Relaxed structures from a DFT study of Sn on Si's site at the C core of the basal 30° Shockley partial in SiC (P63mc)

They can include metastable forms and reference structures, such as a clean host or a free molecule. Learned potentials proposed many of the starting structures, and made any amorphous part.

The defect in the dipole's cell (C448Si447Sn), relaxed in r2SCAN:
896
Lattice="19.1785 -20.1684 -0.681 18.2296 20.1684 0.7312 0 0 12.3107" pbc="T T T"
Si 20.82 -2.201 0.131
C 15.416 -0.336 0.093
Si 11.865 0.243 0.08
C 17.268 -17.958 0.194
Si 20.83 -17.332 0.199
C 20.898 -5.355 0.242
Si 19.107 -4.732 0.229
C 19.055 -2.837 0.156
C 24.433 -2.8 0.184
Si 15.499 -2.227 0.197
Si 26.209 -2.137 0.197
C 15.551 -15.436 0.287
C 20.884 -15.442 0.251
Si 19.11 -14.81 0.262
C 19.139 -12.915 0.292
C 24.499 -12.925 0.315
Si 15.584 -12.292 0.327
Si 20.923 -12.29 0.293
C 15.592 -10.408 0.327
C 20.931 -10.399 0.304
Si 17.369 -9.776 0.304
Si 22.713 -9.762 0.324
C 17.364 -7.885 0.286
C 22.706 -7.861 0.318
Si 15.585 -7.269 0.301
Si 20.919 -7.245 0.284
C 15.568 -5.386 0.274
Si 13.788 -4.774 0.322
Si 24.474 -4.696 0.278
C 13.756 -2.892 0.294
C 13.804 -12.907 0.366
C 10.256 -10.395 0.431
C 26.286 -10.401 0.384
Si 12.036 -9.78 0.378
C 12.032 -7.899 0.36
Si 10.251 -7.294 0.424
Si 26.284 -7.21 0.392
C 10.246 -5.424 0.434
C 26.281 -5.298 0.359
Si 10.247 -2.339 0.374
Si 28.069 -9.765 0.451
C 28.066 -7.853 0.477
Si 8.475 -4.794 0.505
Si 29.895 -4.698 0.544
C 8.48 -2.916 0.55
C 31.672 -5.349 0.598
C 29.939 -2.801 0.605
Si 8.648 0.242 0.624
C 3.214 -2.846 0.673
Si 4.99 -2.223 0.661
Si 31.753 -2.192 0.691
C 5.055 -0.328 0.766
C 31.879 -0.297 0.839
Si 3.313 0.313 0.787
Si 35.419 0.32 0.84
Si 30.142 0.343 0.912
C 3.419 2.203 0.877
Si 7.045 2.789 0.941
C 8.841 2.114 0.992
C 30.201 2.241 1.027
Si 33.738 2.844 0.963
C 7.087 4.687 0.997
Si 5.3 5.339 0.966
Si 7.109 7.862 1.041
Si 28.479 2.97 1.143
Si 10.696 5.298 1.119
Si 32.016 5.372 1.071
C 10.689 7.214 1.122
C 28.489 4.825 1.165
Si 26.709 5.418 1.242
C 26.707 7.295 1.234
Si 12.471 7.859 1.204
Si 28.486 7.901 1.175
C 12.463 9.758 1.215
Si 24.924 10.395 1.232
C 24.926 12.275 1.23
Si 12.471 12.925 1.248
C 24.998 2.251 1.315
Si 12.522 2.782 1.339
C 12.496 4.683 1.25
C 23.181 4.751 1.322
Si 16.078 5.349 1.322
Si 21.403 5.371 1.341
C 16.052 7.246 1.281
C 21.383 7.263 1.309
Si 17.827 7.876 1.303
Si 23.152 7.894 1.285
C 17.817 9.765 1.293
C 23.147 9.774 1.268
Si 14.248 10.392 1.261
Si 19.596 10.398 1.294
C 14.252 12.292 1.283
C 19.602 12.291 1.303
Si 17.827 12.915 1.31
Si 23.156 12.905 1.275
C 17.851 14.804 1.342
C 23.171 14.788 1.308
Si 16.08 15.438 1.341
Si 21.407 15.429 1.343
Si 25.075 0.352 1.437
C 14.339 2.184 1.414
C 19.708 2.215 1.425
Si 17.918 2.836 1.422
Si 23.223 2.864 1.371
C 17.866 4.725 1.355
C 16.131 17.334 1.403
Si 17.92 17.963 1.421
C 23.345 -0.298 1.525
Si 19.814 0.319 1.533
C 18 19.858 1.5
C 18.071 -0.324 1.573
Si 14.457 0.29 1.596
C 19.927 -17.96 1.724
Si 18.164 -17.33 1.742
C 16.403 -2.854 1.732
C 21.733 -2.824 1.693
Si 18.157 -2.213 1.685
Si 23.503 -2.182 1.688
C 12.665 -0.364 1.705
C 18.213 -15.441 1.795
Si 16.444 -14.807 1.826
Si 21.789 -14.815 1.799
C 21.817 -12.916 1.83
Si 18.25 -12.292 1.836
C 18.26 -10.405 1.841
Si 20.038 -9.77 1.839
C 14.695 -7.888 1.849
C 20.032 -7.874 1.825
Si 18.249 -7.257 1.817
C 18.229 -5.369 1.781
C 23.583 -5.335 1.819
Si 16.446 -4.746 1.793
Si 21.783 -4.719 1.775
C 27.207 -2.721 1.816
Si 12.834 -2.249 1.815
C 16.47 -12.916 1.856
Si 12.923 -12.279 1.916
Si 23.604 -12.293 1.852
C 12.927 -10.403 1.909
C 23.609 -10.396 1.869
Si 14.702 -9.777 1.869
Si 25.392 -9.759 1.914
C 25.387 -7.847 1.92
Si 12.913 -7.277 1.888
Si 23.597 -7.23 1.861
C 12.895 -5.394 1.873
Si 27.191 -4.653 1.904
Si 9.362 -9.78 1.979
C 9.36 -7.905 1.969
Si 7.587 -7.281 2.029
Si 28.964 -7.222 2.034
Si 11.116 -4.772 1.956
C 11.072 -2.85 1.973
C 7.595 -5.406 2.055
C 28.975 -5.316 2.052
Si 5.835 -4.753 2.113
Si 7.659 -2.263 2.131
Si 29.051 -2.159 2.145
Si 32.581 -4.722 2.161
C 5.871 -2.859 2.173
C 32.631 -2.825 2.229
Si 2.344 -2.209 2.223
C 7.81 -0.37 2.218
Si 34.43 -2.201 2.269
C 2.412 -0.314 2.303
Si 0.662 0.318 2.322
Si 6.014 0.287 2.29
Si 27.635 0.549 2.348
C 34.519 -0.306 2.368
Si 32.761 0.329 2.404
C 6.12 2.175 2.449
Si 4.339 2.821 2.433
C 29.274 -0.294 2.456
C 32.844 2.218 2.498
C 4.391 4.714 2.489
Si 9.778 2.727 2.617
Si 31.091 2.86 2.568
C 9.79 4.647 2.623
C 31.124 4.748 2.616
Si 7.999 5.311 2.559
C 8.006 7.223 2.585
C 27.619 2.368 2.706
Si 29.369 5.416 2.696
C 29.375 7.293 2.706
Si 9.791 7.852 2.651
C 9.785 9.758 2.679
Si 11.567 10.397 2.744
Si 25.851 2.916 2.825
C 25.826 4.789 2.799
Si 13.394 5.33 2.791
Si 24.053 5.395 2.845
C 13.374 7.233 2.756
C 18.72 7.255 2.848
C 24.041 7.28 2.822
Si 15.154 7.867 2.807
Si 20.493 7.883 2.846
Si 25.816 7.9 2.779
C 15.143 9.76 2.806
C 20.485 9.769 2.831
C 25.813 9.773 2.762
Si 16.925 10.394 2.829
Si 22.261 10.4 2.812
C 11.568 12.303 2.772
C 16.931 12.291 2.844
C 22.266 12.288 2.816
Si 15.152 12.916 2.832
Si 20.494 12.913 2.843
C 11.606 2.133 2.882
C 22.357 2.229 2.929
Si 15.241 2.822 2.94
Si 20.578 2.847 2.95
C 15.191 4.713 2.861
C 20.527 4.735 2.892
Si 18.746 5.36 2.887
C 15.177 14.808 2.864
C 20.514 14.8 2.875
Si 18.747 15.435 2.892
C 26.055 -0.248 2.99
Si 22.451 0.334 3.045
C 17.04 2.204 2.969
C 18.792 17.329 2.95
C 15.415 -0.341 3.122
C 20.707 -0.313 3.09
Si 17.159 0.307 3.082
C 19.057 -2.838 3.237
Si 20.82 -2.201 3.212
C 17.267 -17.958 3.271
Si 20.833 -17.333 3.274
C 20.885 -15.443 3.328
Si 19.111 -14.811 3.339
C 15.567 -5.384 3.347
C 20.899 -5.356 3.321
Si 19.108 -4.732 3.308
C 13.752 -2.88 3.333
C 24.449 -2.788 3.261
Si 15.499 -2.23 3.256
Si 26.237 -2.118 3.28
Si 11.794 0.248 3.282
C 15.551 -15.436 3.364
C 13.805 -12.907 3.444
C 19.14 -12.915 3.37
C 24.498 -12.923 3.392
Si 15.584 -12.292 3.403
Si 20.924 -12.291 3.37
C 15.593 -10.408 3.402
C 20.931 -10.4 3.381
Si 17.369 -9.776 3.38
Si 22.713 -9.763 3.402
C 12.031 -7.901 3.437
C 17.364 -7.884 3.362
C 22.706 -7.863 3.396
Si 15.584 -7.268 3.377
Si 20.919 -7.246 3.362
C 26.283 -5.298 3.435
Si 13.787 -4.769 3.386
Si 24.479 -4.69 3.355
C 10.255 -10.394 3.509
C 26.286 -10.401 3.462
Si 12.035 -9.781 3.455
Si 28.069 -9.765 3.527
Si 10.251 -7.293 3.493
Si 26.284 -7.21 3.468
C 10.247 -5.423 3.503
C 28.066 -7.853 3.554
Si 8.475 -4.795 3.593
Si 29.893 -4.699 3.627
Si 10.23 -2.323 3.611
C 31.672 -5.349 3.676
C 8.474 -2.92 3.658
C 3.217 -2.845 3.744
C 29.935 -2.803 3.695
Si 4.996 -2.222 3.729
Si 31.747 -2.187 3.776
C 5.077 -0.327 3.805
Si 3.324 0.311 3.842
C 31.859 -0.294 3.935
Si 8.59 0.261 3.853
Si 35.42 0.321 3.919
Si 30.101 0.351 4.007
C 3.424 2.202 3.952
Si 7.033 2.804 4.025
Si 33.738 2.845 4.04
Si 5.297 5.344 4.044
C 8.81 2.139 4.086
C 30.204 2.239 4.111
C 7.08 4.697 4.076
Si 32.017 5.372 4.149
Si 7.109 7.863 4.118
C 10.218 -0.508 4.157
Si 28.473 2.926 4.23
C 28.485 4.801 4.246
Si 10.699 5.301 4.192
C 10.689 7.216 4.198
C 12.503 4.692 4.32
Si 26.711 5.412 4.32
C 26.708 7.291 4.311
Si 12.472 7.858 4.278
Si 28.485 7.903 4.253
C 12.463 9.758 4.291
C 23.148 9.774 4.346
Si 14.248 10.392 4.338
Si 24.925 10.397 4.309
C 24.927 12.278 4.306
Si 12.471 12.925 4.326
C 24.998 2.26 4.39
Si 12.54 2.798 4.408
Si 23.224 2.865 4.446
C 17.864 4.724 4.432
C 23.181 4.752 4.399
Si 16.077 5.349 4.399
Si 21.403 5.372 4.419
C 16.051 7.246 4.358
C 21.382 7.264 4.387
Si 17.827 7.876 4.38
Si 23.152 7.895 4.363
C 17.817 9.765 4.37
Si 19.595 10.398 4.372
C 14.252 12.293 4.36
C 19.602 12.291 4.381
Si 17.826 12.915 4.388
Si 23.157 12.907 4.35
C 17.851 14.804 4.421
C 23.172 14.79 4.381
Si 16.08 15.438 4.419
Si 21.408 15.43 4.418
Si 25.114 0.369 4.498
C 14.36 2.189 4.484
C 19.706 2.214 4.503
Si 17.917 2.835 4.499
C 16.131 17.333 4.48
Si 17.92 17.963 4.499
C 18.055 -0.323 4.646
C 23.365 -0.289 4.587
Si 14.548 0.293 4.645
Si 19.805 0.318 4.609
C 17.999 19.858 4.58
C 12.859 -0.376 4.708
C 19.931 -17.961 4.801
Si 18.165 -17.331 4.819
C 16.393 -2.85 4.806
C 21.737 -2.821 4.769
Si 18.151 -2.212 4.76
Si 23.507 -2.174 4.761
C 18.214 -15.441 4.873
Si 16.445 -14.808 4.904
Si 21.786 -14.811 4.877
C 16.469 -12.915 4.934
C 21.815 -12.914 4.908
Si 18.251 -12.292 4.914
Si 23.603 -12.293 4.929
C 18.259 -10.405 4.919
C 23.609 -10.395 4.947
Si 14.707 -9.782 4.946
Si 20.038 -9.77 4.917
C 14.706 -7.9 4.926
C 20.031 -7.874 4.903
Si 18.248 -7.257 4.895
Si 23.598 -7.23 4.937
C 12.927 -5.43 4.945
C 18.226 -5.368 4.858
C 23.584 -5.335 4.894
Si 16.441 -4.745 4.87
Si 21.786 -4.717 4.852
C 27.198 -2.731 4.897
Si 12.882 -2.271 4.875
Si 12.923 -12.278 4.993
C 12.928 -10.401 4.987
Si 25.392 -9.757 4.991
C 9.363 -7.894 5.047
C 25.388 -7.845 4.997
Si 12.929 -7.295 4.962
Si 11.156 -4.842 5.027
Si 27.188 -4.657 4.982
C 11.171 -3.01 5.035
Si 9.364 -9.775 5.058
Si 7.586 -7.281 5.107
Si 28.964 -7.223 5.112
C 7.589 -5.408 5.134
C 28.973 -5.32 5.13
Si 5.827 -4.758 5.191
Si 32.582 -4.723 5.238
Si 7.602 -2.252 5.211
Si 29.022 -2.148 5.224
C 5.843 -2.871 5.252
C 32.636 -2.828 5.305
Si 2.352 -2.209 5.299
Si 34.432 -2.201 5.345
C 7.616 -0.357 5.312
C 2.435 -0.314 5.377
C 34.525 -0.307 5.443
Si 0.672 0.317 5.398
Si 5.928 0.303 5.379
C 29.161 -0.263 5.517
Si 32.772 0.33 5.473
C 6.098 2.19 5.528
Si 4.33 2.832 5.512
C 32.847 2.22 5.575
Si 31.095 2.862 5.642
C 4.385 4.721 5.567
Si 8 5.314 5.636
Si 9.8 2.743 5.682
C 9.796 4.658 5.699
C 31.125 4.75 5.693
C 8.006 7.226 5.663
Si 9.79 7.856 5.728
C 27.59 2.371 5.78
Si 29.37 5.418 5.765
C 13.375 7.241 5.831
C 29.376 7.294 5.78
C 9.785 9.76 5.755
C 25.815 9.776 5.839
Si 11.568 10.396 5.821
C 11.568 12.303 5.85
C 10.251 -0.511 5.905
C 11.643 2.155 5.936
Si 25.837 2.927 5.9
C 15.189 4.716 5.94
C 25.82 4.796 5.878
Si 13.396 5.343 5.865
Si 24.05 5.399 5.923
C 18.72 7.254 5.926
C 24.04 7.282 5.9
Si 15.154 7.87 5.884
Si 20.493 7.883 5.924
Si 25.816 7.901 5.856
C 15.144 9.762 5.883
C 20.485 9.769 5.909
Si 16.925 10.395 5.907
Si 22.261 10.401 5.89
C 16.931 12.291 5.922
C 22.267 12.29 5.893
Si 15.152 12.916 5.909
Si 20.494 12.914 5.92
C 15.178 14.807 5.941
C 25.948 -0.285 6.047
C 22.36 2.229 6.006
Si 15.238 2.825 6.02
Si 20.579 2.846 6.027
C 20.527 4.735 5.969
Si 18.745 5.36 5.964
C 20.516 14.801 5.952
Si 18.749 15.436 5.969
C 18.796 17.331 6.027
Si 11.893 0.259 6.144
Si 22.459 0.334 6.113
Si 27.59 0.553 6.143
C 17.038 2.205 6.051
C 15.425 -0.336 6.215
C 20.71 -0.312 6.164
Si 17.163 0.309 6.172
C 17.268 -17.958 6.349
C 19.055 -2.836 6.313
C 24.433 -2.8 6.34
Si 15.502 -2.227 6.34
Si 20.82 -2.2 6.288
Si 20.832 -17.333 6.353
C 15.551 -15.436 6.443
C 20.885 -15.443 6.406
Si 19.111 -14.81 6.417
C 19.14 -12.915 6.448
Si 20.924 -12.29 6.448
C 17.364 -7.884 6.441
Si 20.919 -7.245 6.44
C 15.569 -5.386 6.427
C 20.898 -5.355 6.397
Si 19.107 -4.731 6.384
Si 24.473 -4.696 6.434
C 13.759 -2.891 6.414
Si 26.209 -2.137 6.352
C 13.805 -12.907 6.522
C 24.498 -12.924 6.47
Si 15.584 -12.291 6.482
Si 26.285 -12.301 6.513
C 15.592 -10.407 6.482
C 20.932 -10.399 6.459
C 26.285 -10.398 6.538
Si 12.035 -9.779 6.534
Si 17.37 -9.776 6.459
Si 22.713 -9.762 6.479
C 12.032 -7.897 6.515
C 22.706 -7.861 6.473
Si 15.585 -7.269 6.455
Si 26.284 -7.21 6.547
C 26.28 -5.298 6.514
Si 13.79 -4.773 6.462
Si 10.252 -2.314 6.505
C 10.256 -10.395 6.586
Si 28.069 -9.764 6.605
C 28.066 -7.852 6.632
Si 10.252 -7.288 6.579
C 10.25 -5.414 6.586
Si 8.478 -4.788 6.659
Si 29.895 -4.698 6.699
C 8.488 -2.908 6.702
C 31.672 -5.349 6.753
C 3.217 -2.845 6.827
C 29.939 -2.801 6.76
Si 4.996 -2.223 6.814
Si 31.753 -2.192 6.847
Si 8.672 0.254 6.761
C 5.072 -0.328 6.914
Si 3.323 0.312 6.939
C 31.879 -0.297 6.994
Si 35.419 0.32 6.996
C 3.423 2.202 7.032
Si 30.141 0.343 7.067
C 8.844 2.127 7.144
Si 7.045 2.793 7.094
Si 33.738 2.844 7.119
Si 5.298 5.341 7.12
C 30.201 2.241 7.182
C 7.084 4.691 7.152
Si 32.016 5.372 7.227
Si 28.479 2.97 7.299
C 28.489 4.825 7.32
Si 10.692 5.315 7.271
C 10.687 7.225 7.276
Si 28.486 7.901 7.33
C 12.501 4.718 7.392
Si 26.709 5.418 7.397
C 16.051 7.248 7.436
C 26.707 7.295 7.389
Si 12.472 7.861 7.356
Si 23.152 7.894 7.441
C 12.464 9.76 7.369
C 17.817 9.765 7.448
C 23.147 9.774 7.424
Si 14.248 10.393 7.416
Si 19.596 10.398 7.449
Si 24.924 10.395 7.386
C 14.253 12.293 7.438
C 24.926 12.275 7.382
Si 12.472 12.925 7.404
Si 23.156 12.906 7.429
C 24.998 2.251 7.471
Si 12.528 2.833 7.47
Si 23.223 2.864 7.527
C 17.864 4.725 7.51
C 23.181 4.751 7.477
Si 16.075 5.35 7.478
Si 21.403 5.371 7.497
C 21.382 7.263 7.465
Si 17.827 7.876 7.458
C 19.602 12.292 7.458
Si 17.827 12.915 7.466
C 17.851 14.805 7.498
C 23.172 14.789 7.462
Si 16.08 15.438 7.496
Si 21.408 15.43 7.497
Si 25.074 0.352 7.592
C 14.339 2.194 7.565
C 19.706 2.215 7.581
Si 17.917 2.836 7.578
C 16.131 17.334 7.558
Si 17.92 17.963 7.576
C 12.77 -0.408 7.674
C 18.061 -0.323 7.727
C 23.343 -0.298 7.681
Si 14.493 0.297 7.715
Si 19.809 0.319 7.689
C 18 19.858 7.655
C 21.731 -2.823 7.85
Si 18.153 -2.212 7.84
Si 23.502 -2.182 7.844
C 19.928 -17.96 7.878
Si 18.164 -17.33 7.897
C 18.227 -5.368 7.936
Si 16.443 -4.744 7.948
Si 21.783 -4.719 7.93
C 16.397 -2.85 7.886
Si 12.849 -2.261 7.934
C 18.213 -15.441 7.951
Si 16.445 -14.807 7.981
Si 21.789 -14.815 7.955
C 16.47 -12.915 8.012
C 21.817 -12.916 7.985
Si 18.251 -12.292 7.992
Si 23.604 -12.292 8.007
C 18.26 -10.404 7.997
C 23.608 -10.395 8.025
Si 14.702 -9.775 8.024
Si 20.038 -9.769 7.995
C 14.694 -7.885 8.004
C 20.031 -7.873 7.98
Si 12.912 -7.271 8.041
Si 18.249 -7.256 7.972
Si 23.597 -7.23 8.017
C 12.895 -5.383 8.024
C 23.582 -5.334 7.975
C 27.207 -2.721 7.972
Si 12.923 -12.278 8.071
C 12.927 -10.402 8.064
Si 9.363 -9.778 8.134
Si 25.392 -9.757 8.069
C 9.361 -7.903 8.122
C 25.387 -7.846 8.076
Si 11.114 -4.758 8.11
Si 27.191 -4.654 8.059
C 11.068 -2.818 8.128
Si 7.586 -7.283 8.181
Si 28.965 -7.221 8.189
C 7.593 -5.41 8.204
C 28.975 -5.316 8.207
Si 5.836 -4.753 8.267
Si 32.581 -4.722 8.316
C 5.872 -2.858 8.326
Si 7.663 -2.267 8.284
Si 29.051 -2.159 8.3
C 32.631 -2.825 8.385
Si 2.345 -2.209 8.377
Si 34.43 -2.201 8.424
C 7.83 -0.372 8.369
Si 6.022 0.287 8.443
C 2.416 -0.314 8.454
C 34.519 -0.306 8.524
Si 0.664 0.318 8.475
Si 27.635 0.549 8.504
C 29.274 -0.294 8.611
Si 32.761 0.329 8.559
C 6.123 2.175 8.602
Si 4.34 2.82 8.588
C 4.391 4.714 8.645
C 32.844 2.218 8.653
Si 31.091 2.86 8.723
Si 7.987 5.331 8.714
C 7.999 7.237 8.74
Si 9.755 2.784 8.764
C 9.769 4.687 8.777
C 31.124 4.748 8.771
Si 9.788 7.858 8.807
C 9.785 9.762 8.834
C 27.619 2.368 8.862
Si 13.395 5.343 8.948
Si 29.369 5.416 8.851
C 13.374 7.241 8.912
C 29.376 7.293 8.861
Si 25.816 7.901 8.934
C 25.814 9.774 8.917
Si 11.568 10.397 8.9
C 11.569 12.304 8.928
C 11.585 2.337 9.006
Si 25.851 2.916 8.981
C 15.187 4.715 9.018
C 20.526 4.735 9.047
C 25.826 4.789 8.954
Si 18.744 5.36 9.042
Si 24.053 5.395 9
C 18.719 7.254 9.004
C 24.042 7.28 8.977
Si 15.154 7.87 8.963
Si 20.492 7.883 9.001
C 15.144 9.762 8.961
C 20.484 9.769 8.986
Si 16.925 10.395 8.985
Si 22.261 10.4 8.967
C 16.931 12.292 8.999
C 22.266 12.288 8.971
Si 15.152 12.917 8.987
Si 20.494 12.914 8.998
C 15.177 14.808 9.019
C 20.515 14.8 9.03
Si 18.748 15.435 9.047
C 26.055 -0.248 9.146
C 17.035 2.205 9.126
C 22.356 2.229 9.085
Si 15.235 2.822 9.097
Si 20.576 2.846 9.106
C 18.793 17.329 9.105
C 20.701 -0.313 9.246
Si 17.149 0.309 9.242
Si 22.447 0.334 9.201
C 15.4 -0.335 9.283
C 17.268 -17.958 9.426
Si 20.833 -17.333 9.429
C 19.052 -2.836 9.393
C 24.449 -2.787 9.416
Si 15.492 -2.225 9.412
Si 20.816 -2.2 9.367
Si 26.236 -2.118 9.436
Sn 11.719 0.248 9.389
C 15.551 -15.436 9.52
C 20.885 -15.443 9.484
Si 19.111 -14.81 9.494
C 19.14 -12.915 9.525
C 24.496 -12.921 9.548
Si 20.924 -12.29 9.525
C 20.931 -10.399 9.536
Si 17.369 -9.775 9.536
C 17.363 -7.883 9.517
Si 15.583 -7.266 9.533
Si 20.918 -7.245 9.518
C 15.565 -5.381 9.502
C 20.897 -5.355 9.477
Si 13.785 -4.764 9.541
Si 19.106 -4.731 9.463
Si 24.479 -4.69 9.511
C 13.743 -2.871 9.487
C 13.805 -12.906 9.599
Si 15.584 -12.291 9.558
Si 26.285 -12.301 9.594
C 15.592 -10.407 9.557
C 26.285 -10.398 9.618
Si 12.036 -9.779 9.61
Si 22.713 -9.763 9.557
C 12.033 -7.897 9.592
C 22.705 -7.862 9.551
Si 10.252 -7.292 9.646
Si 26.284 -7.21 9.624
C 26.283 -5.298 9.59
C 10.255 -10.393 9.664
Si 28.069 -9.764 9.684
C 28.066 -7.852 9.71
C 10.245 -5.421 9.656
Si 8.465 -4.81 9.748
C 31.672 -5.349 9.831
Si 29.893 -4.699 9.782
C 8.45 -2.947 9.813
C 29.935 -2.803 9.85
Si 10.197 -2.358 9.8
C 3.217 -2.845 9.899
Si 4.996 -2.223 9.884
Si 31.748 -2.187 9.931
C 5.077 -0.327 9.957
Si 3.323 0.312 9.995
Si 8.545 0.259 10.034
C 31.859 -0.294 10.09
Si 35.421 0.32 10.073
C 3.424 2.202 10.107
Si 30.101 0.351 10.162
C 8.81 2.14 10.236
Si 7.029 2.807 10.181
Si 33.738 2.845 10.196
C 7.077 4.7 10.231
Si 5.294 5.346 10.201
C 30.204 2.239 10.266
Si 32.017 5.372 10.304
Si 28.474 2.926 10.385
C 28.485 4.801 10.401
Si 10.693 5.313 10.351
C 10.687 7.223 10.355
Si 12.472 7.859 10.437
Si 28.486 7.903 10.408
C 12.464 9.759 10.448
C 10.07 -0.605 10.474
C 24.998 2.26 10.545
C 12.505 4.721 10.489
Si 26.711 5.413 10.475
C 16.05 7.246 10.514
C 21.382 7.264 10.542
C 26.708 7.292 10.467
Si 17.826 7.876 10.536
Si 23.152 7.895 10.518
C 17.817 9.765 10.526
C 23.148 9.774 10.501
Si 14.248 10.393 10.494
Si 19.595 10.398 10.527
Si 24.925 10.396 10.463
C 14.252 12.293 10.516
C 19.602 12.291 10.536
C 24.927 12.277 10.46
Si 12.471 12.925 10.482
Si 17.827 12.915 10.544
Si 23.157 12.906 10.505
C 23.172 14.79 10.535
C 14.344 2.187 10.64
Si 12.533 2.839 10.571
Si 23.224 2.865 10.601
C 17.862 4.724 10.588
C 23.181 4.752 10.554
Si 16.074 5.349 10.556
Si 21.403 5.372 10.574
C 17.852 14.804 10.576
Si 16.08 15.438 10.574
Si 21.408 15.43 10.572
C 16.131 17.333 10.635
C 23.364 -0.29 10.741
Si 25.114 0.369 10.653
C 19.703 2.214 10.66
Si 17.914 2.834 10.656
Si 17.921 17.963 10.654
C 18 19.858 10.733
C 18.045 -0.322 10.808
Si 14.542 0.286 10.833
Si 19.799 0.318 10.767
C 21.736 -2.821 10.924
Si 18.145 -2.212 10.918
Si 23.507 -2.174 10.916
C 19.931 -17.961 10.956
Si 18.165 -17.331 10.974
C 18.214 -15.441 11.028
Si 21.785 -14.81 11.033
C 18.224 -5.367 11.014
C 23.583 -5.335 11.049
Si 16.438 -4.743 11.027
Si 21.785 -4.717 11.007
C 16.385 -2.847 10.965
C 12.899 -0.437 11.03
Si 16.444 -14.807 11.059
C 16.469 -12.915 11.089
C 21.815 -12.913 11.063
Si 12.923 -12.278 11.148
Si 18.25 -12.292 11.069
Si 23.603 -12.293 11.086
C 12.928 -10.401 11.142
C 18.259 -10.404 11.074
C 23.609 -10.395 11.103
Si 14.707 -9.782 11.102
Si 20.038 -9.77 11.072
Si 25.392 -9.757 11.148
C 14.707 -7.9 11.081
C 20.03 -7.874 11.058
Si 12.931 -7.294 11.119
Si 18.247 -7.256 11.05
Si 23.597 -7.23 11.093
C 12.93 -5.427 11.104
Si 27.188 -4.657 11.137
C 27.198 -2.731 11.052
Si 12.886 -2.298 11.065
Si 9.364 -9.775 11.212
C 9.363 -7.896 11.201
C 25.388 -7.845 11.153
Si 11.154 -4.853 11.188
C 11.169 -3.027 11.207
Si 7.585 -7.286 11.264
Si 28.964 -7.223 11.267
C 7.584 -5.416 11.292
C 28.973 -5.32 11.286
Si 5.824 -4.76 11.347
Si 32.582 -4.723 11.393
C 5.835 -2.874 11.41
Si 7.591 -2.256 11.37
Si 29.022 -2.148 11.379
C 32.636 -2.828 11.46
Si 2.351 -2.21 11.455
Si 34.432 -2.201 11.501
C 7.578 -0.357 11.49
C 2.433 -0.314 11.531
Si 5.904 0.306 11.544
C 34.526 -0.307 11.598
Si 0.671 0.317 11.553
Si 32.773 0.33 11.628
C 29.162 -0.263 11.672
C 6.093 2.192 11.684
C 32.847 2.22 11.73
Si 4.327 2.834 11.669
C 4.383 4.723 11.723
Si 9.794 2.738 11.841
Si 31.095 2.862 11.797
C 31.125 4.75 11.848
Si 7.999 5.313 11.792
C 8.006 7.225 11.818
C 27.59 2.371 11.935
C 9.794 4.654 11.855
Si 29.37 5.418 11.92
C 29.376 7.294 11.935
Si 9.79 7.855 11.886
C 9.785 9.76 11.913
C 25.821 4.796 12.033
Si 13.395 5.34 12.035
C 13.375 7.24 11.995
Si 15.154 7.87 12.042
Si 25.816 7.901 12.011
C 15.143 9.762 12.039
C 25.814 9.776 11.995
Si 11.568 10.396 11.978
Si 22.261 10.401 12.045
C 11.568 12.303 12.005
C 22.267 12.29 12.048
C 10.22 -0.538 12.111
C 11.633 2.143 12.09
Si 25.837 2.927 12.055
C 15.188 4.713 12.098
C 20.528 4.735 12.124
Si 18.745 5.36 12.119
Si 24.05 5.399 12.078
C 18.72 7.254 12.081
C 24.04 7.282 12.055
Si 20.493 7.883 12.079
C 20.485 9.769 12.064
Si 16.925 10.395 12.062
C 16.931 12.291 12.077
Si 15.152 12.916 12.065
Si 20.495 12.914 12.075
C 15.178 14.807 12.097
C 20.516 14.801 12.108
Si 18.749 15.436 12.124
C 25.948 -0.285 12.201
C 17.034 2.204 12.207
C 22.36 2.229 12.161
Si 15.231 2.82 12.178
Si 20.579 2.846 12.182
C 18.796 17.33 12.183
C 20.711 -0.313 12.318
Si 17.156 0.308 12.343
Si 22.459 0.334 12.267
Si 27.59 0.553 12.298
